Relaxed structures from a DFT study of interstitial H near the interface of SiO2 on Si(110)

They can include metastable forms and reference structures, such as a clean host or a free molecule. Learned potentials proposed many of the starting structures, and made any amorphous part.

A periodic cell (H13O146Si304, charge -1), relaxed in HSE06:
463
Lattice="10.8886 11.5491 0 -10.8886 11.5491 0 -0.1241 0.8352 31.0585" pbc="T T T"
H -1.352 3.022 0.103
Si 8.247 13.834 0.431
Si 1.491 4.099 0.546
Si 1.528 15.649 0.549
Si -2.924 6.067 0.646
Si 1.523 11.871 0.623
Si 2.857 6.042 0.703
Si 1.458 7.915 0.708
Si -8.179 9.884 0.749
Si 2.754 9.882 0.735
Si -9.418 11.877 0.659
Si -2.965 13.721 0.654
Si 2.878 17.596 0.7
Si -2.934 17.655 0.659
Si 1.447 19.449 0.702
Si -2.837 9.928 0.823
Si 8.053 9.979 0.81
Si 6.772 11.932 0.754
Si -8.006 13.759 0.786
Si 2.927 13.763 0.766
Si -4.191 8.022 0.868
Si 6.693 8.069 0.876
Si -4.268 11.772 0.852
Si 6.778 15.623 0.859
Si -4.211 15.699 0.877
Si -1.376 13.753 2.447
Si 0.03 15.675 2.442
Si -0.018 0.338 2.546
Si 0 4.081 2.46
Si -1.356 6.035 2.453
Si 0.024 11.852 2.498
Si -1.366 17.6 2.462
Si -1.466 2.201 2.561
Si -0.001 7.96 2.569
Si -1.34 9.914 2.623
Si -0.012 19.523 2.565
Si -1.351 21.477 2.626
Si 4.073 6.048 2.715
Si -6.891 9.879 2.719
Si 4.055 9.93 2.697
Si 5.447 11.835 2.697
Si 4.113 17.561 2.701
Si -5.5 7.988 2.783
Si 5.386 8.002 2.788
Si -5.55 11.803 2.78
Si 4.095 13.748 2.779
Si -6.842 13.762 2.8
Si 5.462 15.643 2.767
Si -5.491 15.674 2.803
Si 1.285 4.134 4.473
Si -2.691 6.036 4.458
Si 1.322 7.981 4.532
Si -9.589 11.828 4.521
Si 1.31 11.836 4.505
Si -2.7 13.747 4.456
Si 1.305 15.675 4.47
Si -2.698 17.596 4.464
Si 2.675 17.589 4.548
Si 1.312 19.509 4.531
Si 2.657 6.046 4.571
Si -4.049 7.966 4.602
Si 6.836 7.978 4.607
Si -8.247 9.897 4.603
Si -2.703 9.902 4.556
Si 2.668 9.915 4.571
Si 8.186 9.909 4.563
Si -4.066 11.822 4.581
Si 6.822 11.827 4.589
Si 8.203 13.732 4.572
Si -8.257 13.761 4.629
Si 2.66 13.755 4.599
Si -4.047 15.673 4.608
Si 6.852 15.658 4.621
Si -0.03 4.127 6.435
Si -1.379 6.054 6.424
Si -0.023 11.826 6.449
Si -1.379 13.746 6.416
Si -0.028 15.675 6.418
Si -1.382 17.599 6.426
Si -0.023 0.275 6.472
Si -1.375 2.196 6.5
Si 4.066 6.049 6.465
Si -5.454 7.968 6.492
Si -0.02 7.974 6.467
Si 5.431 7.974 6.496
Si -6.821 9.895 6.48
Si -1.373 9.9 6.487
Si 4.061 9.901 6.477
Si -5.461 11.828 6.48
Si 5.426 11.824 6.478
Si -6.827 13.755 6.493
Si 4.066 13.755 6.486
Si -5.453 15.675 6.494
Si 5.437 15.678 6.493
Si 4.063 17.594 6.461
Si -0.024 19.517 6.469
Si -1.373 21.446 6.492
Si -2.746 13.748 8.347
Si 1.344 15.674 8.348
Si 1.345 4.128 8.356
Si 2.712 6.049 8.388
Si -2.746 6.052 8.353
Si -4.109 7.972 8.418
Si 1.35 7.972 8.387
Si 6.778 7.976 8.42
Si -8.173 9.895 8.409
Si -2.75 9.897 8.394
Si 2.709 9.896 8.404
Si 8.139 9.898 8.399
Si -9.534 11.82 8.384
Si -4.108 11.824 8.399
Si 1.351 11.824 8.371
Si 6.779 11.824 8.402
Si 8.141 13.748 8.401
Si -8.182 13.751 8.406
Si 2.707 13.751 8.396
Si -4.104 15.674 8.408
Si 6.784 15.675 8.412
Si -2.75 17.601 8.354
Si 2.708 17.598 8.382
Si 1.351 19.521 8.386
Si -1.379 2.197 10.305
Si -0.023 4.127 10.277
Si -1.382 6.053 10.272
Si 4.066 6.052 10.312
Si -5.463 7.973 10.345
Si -0.013 7.973 10.31
Si 5.425 7.976 10.348
Si -6.823 9.895 10.339
Si -1.375 9.895 10.303
Si 4.061 9.897 10.337
Si -10.906 11.82 10.303
Si -5.468 11.822 10.319
Si -0.019 11.82 10.291
Si 5.42 11.82 10.32
Si -6.828 13.748 10.324
Si -1.38 13.746 10.266
Si 4.061 13.748 10.318
Si -5.467 15.673 10.324
Si -0.024 15.677 10.268
Si 5.421 15.675 10.324
Si -1.382 17.604 10.271
Si 4.063 17.6 10.309
Si -0.013 19.524 10.31
Si -1.376 21.445 10.308
Si 1.335 4.132 12.202
Si -2.74 6.053 12.195
Si 2.702 6.053 12.224
Si 1.339 7.976 12.248
Si -2.727 9.895 12.227
Si 8.161 9.896 12.231
Si -9.554 11.812 12.233
Si -4.096 11.81 12.225
Si 1.333 11.813 12.225
Si 6.79 11.81 12.229
Si -8.207 13.746 12.226
Si -2.744 13.744 12.188
Si 2.681 13.745 12.221
Si 8.143 13.743 12.214
Si -4.097 15.676 12.23
Si 1.333 15.681 12.196
Si 6.79 15.675 12.232
Si -2.74 17.604 12.195
Si 2.699 17.603 12.221
Si 1.338 19.526 12.248
Si -4.098 7.982 12.269
Si 6.79 7.984 12.271
Si -8.185 9.897 12.265
Si 2.702 9.898 12.263
Si -1.364 2.19 14.104
Si -0.025 4.123 14.119
Si -1.385 6.06 14.11
Si 4.085 6.069 14.126
Si -5.467 11.82 14.136
Si 5.42 11.819 14.14
Si -6.816 13.731 14.114
Si -1.364 13.74 14.084
Si 4.07 13.73 14.111
Si -5.477 15.662 14.138
Si -0.025 15.673 14.114
Si 5.408 15.662 14.137
Si -1.386 17.61 14.11
Si 4.083 17.618 14.124
Si -5.469 7.992 14.2
Si -0.017 7.974 14.181
Si 5.421 7.993 14.203
Si -6.847 9.901 14.213
Si -1.387 9.888 14.162
Si 4.039 9.901 14.215
Si -0.021 11.813 14.151
Si -0.018 19.524 14.181
Si -1.388 21.438 14.166
Si -0.021 23.363 14.158
Si 1.464 4.105 15.944
Si 1.462 15.653 15.942
Si -2.816 6.051 15.97
Si 2.717 6.067 16.021
Si -2.812 9.901 16.042
Si 8.077 9.902 16.046
Si -4.1 11.852 16.042
Si 6.785 11.85 16.048
Si -2.675 13.748 16.013
Si 2.771 13.711 16.048
Si 8.21 13.746 16.027
Si -4.097 15.641 16.035
Si 6.789 15.64 16.032
Si -2.814 17.601 15.974
Si 2.714 17.616 16.019
Si 1.298 7.965 16.148
Si -9.56 11.846 16.093
Si 1.326 11.846 16.088
Si -8.115 13.713 16.052
Si 1.297 19.515 16.147
Si -4.185 7.984 16.184
Si 6.704 7.984 16.189
Si -8.22 9.896 16.159
Si 2.667 9.896 16.163
Si 0.174 4.192 17.84
Si -1.389 5.934 17.787
Si 0.179 15.741 17.843
Si -1.385 17.483 17.791
Si -1.252 2.33 17.921
Si -1.476 9.965 17.947
Si -1.25 13.88 17.91
Si -1.475 21.515 17.949
Si 4.035 5.973 17.955
Si -0.218 7.96 17.991
Si -5.429 11.792 17.982
Si -0.048 11.822 18.02
Si 5.457 11.79 17.989
Si -6.761 13.727 17.988
Si 4.125 13.726 17.986
Si -5.424 15.652 17.986
Si 5.46 15.651 17.978
Si 4.032 17.521 17.953
Si -0.216 19.511 17.993
Si -0.046 23.371 18.024
Si -5.614 7.933 18.148
Si -6.901 9.974 18.141
Si 5.274 7.936 18.156
Si 3.983 9.976 18.152
O -2.299 5.507 19.101
O -2.284 14.309 19.123
O 8.611 14.312 19.141
O -2.295 17.055 19.106
H -7.659 13.737 19.179
H 3.225 13.741 19.176
O 0.993 4.337 19.278
O 3.108 5.906 19.309
O -2.352 10.105 19.342
O 8.537 10.105 19.344
O -4.466 11.7 19.312
O 6.422 11.698 19.321
O 1 15.882 19.281
O 3.111 17.453 19.311
O -10.029 11.61 19.382
O 0.856 11.614 19.379
O -4.51 15.671 19.364
O 6.375 15.667 19.354
O -7.759 10.296 19.524
O 3.124 10.302 19.534
O -4.823 7.668 19.586
O 6.068 7.669 19.593
Si -2.935 4.139 19.691
Si -2.928 15.684 19.692
Si 1.902 5.319 20.196
Si -3.465 10.846 20.243
Si 7.427 10.846 20.249
Si 1.908 16.865 20.201
Si 0.282 7.918 20.273
Si -9.123 10.663 20.335
Si 1.756 10.668 20.339
Si 0.288 19.466 20.275
O 1.056 9.268 20.721
O 1.066 20.814 20.723
O 1.049 6.567 20.759
O 1.051 18.113 20.759
H -1.034 7.932 20.934
H -1.028 19.484 20.937
Si -4.792 8.181 21.112
Si 6.103 8.181 21.12
O -4.237 9.698 21.078
O 6.661 9.696 21.087
O -2.605 15.678 21.248
O -2.637 4.148 21.25
O -2.823 11.887 21.297
O 8.073 11.886 21.301
O 2.477 4.5 21.449
O 2.484 16.053 21.459
O -8.945 11.456 21.718
O 1.918 11.46 21.727
O -6.267 8.217 21.79
O 4.627 8.22 21.796
O -3.914 7.205 22.078
O -3.91 18.752 22.087
O -5.961 15.513 22.347
O -7.814 13.639 22.353
O 3.051 13.639 22.36
O 4.929 15.495 22.357
Si -7.554 15.224 22.512
Si 3.334 15.22 22.524
Si -2.186 4.597 22.712
Si -2.18 16.142 22.713
O -1.72 6.154 22.794
Si -3.21 12.372 22.79
Si 7.695 12.369 22.797
O 6.603 13.549 22.799
O -4.298 13.556 22.789
O -1.716 17.698 22.794
Si -8.825 12.518 22.926
Si 2.046 12.517 22.939
O -0.95 3.701 23.2
O -0.953 15.25 23.236
Si -2.798 7.272 23.269
Si -2.794 18.811 23.28
O 0.69 1.682 23.395
Si -6.45 8.331 23.396
Si 4.445 8.335 23.402
O -2.482 8.866 23.421
O 0.673 13.224 23.429
Si 6.067 14.948 23.386
Si -4.828 14.958 23.375
O -2.474 20.402 23.442
O -3.544 4.373 23.586
O 7.014 11.147 23.568
O -3.899 11.152 23.558
O -1.884 12.81 23.57
O 9.025 12.811 23.569
O -3.547 15.926 23.573
O -7.678 9.287 23.763
O 3.217 9.293 23.769
Si -0.688 2.289 23.95
O 2.916 4.037 24.041
O 4.095 6.868 24.007
O -5.068 8.902 24.03
O 5.827 8.903 24.036
Si -0.709 13.829 23.974
O 4.092 18.412 24
O 2.922 15.578 24.056
Si -3.667 9.703 24.185
Si 7.231 9.698 24.198
O -8.226 11.772 24.234
O 2.655 11.769 24.241
O 0.789 10.046 24.622
O 0.789 21.606 24.615
H 0.367 9.192 24.714
H 0.369 20.749 24.686
O -3.061 6.866 24.833
Si -8.505 10.262 24.756
Si 2.382 10.259 24.764
O -5.568 14.821 24.817
O 5.326 14.807 24.826
O -3.055 18.391 24.841
Si -7.019 15.336 25.335
Si 3.88 15.325 25.35
O -0.747 2.564 25.549
Si 3.583 6.694 25.538
Si 3.589 18.233 25.534
O 1.984 6.963 25.64
O -0.8 14.087 25.577
O 1.986 18.488 25.643
O -3.282 9.919 25.735
O 7.606 9.908 25.751
O -0.614 7.225 25.928
O -0.609 18.71 25.943
O -1.764 4.924 26.081
O 3.971 5.222 26.083
Si -2.078 6.505 26.075
O -1.83 16.435 26.137
O 3.985 16.767 26.085
Si -2.088 18.029 26.093
O -8.015 10.02 26.284
O 2.873 10.017 26.292
H -4.183 12.247 26.295
H 6.706 12.235 26.307
O -7.65 14.217 26.294
O 3.246 14.207 26.309
O -6.539 7.83 26.365
O 4.349 7.828 26.379
Si -1.451 3.464 26.702
Si 0.788 7.034 26.725
Si 0.802 18.577 26.737
Si -4.102 10.869 26.776
Si 6.79 10.86 26.794
Si -1.444 14.992 26.756
O -5.57 10.259 26.932
O 5.321 10.251 26.955
Si -6.81 9.265 27.061
Si 4.075 9.264 27.074
O 8.031 14.4 27.221
O -2.774 7.019 27.431
O -2.776 14.357 27.433
O -2.775 18.587 27.439
O 0.824 5.72 27.624
O -9.518 12.822 27.599
O 1.332 12.845 27.575
O 1.028 8.267 27.726
Si -8.257 13.816 27.726
Si 2.619 13.803 27.732
O 0.864 17.302 27.691
O 1.035 19.842 27.696
O -0.484 3.579 28.004
O -0.429 15.139 28.008
O -3.397 10.82 28.225
O 7.5 10.809 28.239
O -1.03 11.997 28.378
O 9.873 11.988 28.369
O 2.128 3.613 28.466
O -1.185 9.399 28.533
O 2.156 15.165 28.478
O -1.174 20.943 28.518
Si 0.749 4.446 28.592
O -7.006 8.897 28.624
O 3.866 8.895 28.635
O -7.147 13.052 28.622
O 5.727 14.47 28.611
Si 7.296 14.862 28.601
Si 0.786 16.002 28.619
O -3.524 4.917 28.688
O 3.663 12.992 28.665
O -3.517 16.51 28.729
Si -3.491 6.512 28.786
Si -10.345 12.097 28.781
Si 0.536 12.101 28.765
Si -3.449 14.915 28.8
Si -3.485 18.106 28.804
O -4.997 7.112 28.864
Si 0.377 9.164 28.884
O 1.123 10.6 28.919
Si -1.957 10.772 28.905
Si 8.946 10.767 28.908
O -4.972 14.409 28.883
O -4.994 18.687 28.885
Si 0.384 20.71 28.878
O 1.129 22.144 28.952
Si -6.126 7.979 29.637
Si 4.776 13.66 29.639
Si 4.751 7.994 29.656
Si -6.101 13.622 29.712
O 8.005 14.17 29.851
O 0.594 4.9 30.131
O -2.618 6.957 30.086
O -2.601 14.476 30.118
O -2.609 18.537 30.106
O -10.217 12.856 30.205
O 0.679 12.853 30.192
O 0.57 16.402 30.168
O 0.514 20.033 30.334
O 0.501 8.521 30.353
O 3.744 18.554 30.433
O 3.747 7.003 30.451
O 8.865 10.82 30.509
O -2.068 10.866 30.503
O 5.605 12.588 30.506
H 3.561 10.723 30.642
O -5.374 12.464 30.57
O -5.366 8.97 30.655
O 5.508 8.99 30.669
H -7.36 10.727 30.667
O -6.918 14.589 30.714
O 3.981 14.63 30.666
H -5.298 16.579 30.807
H 5.665 16.562 30.81
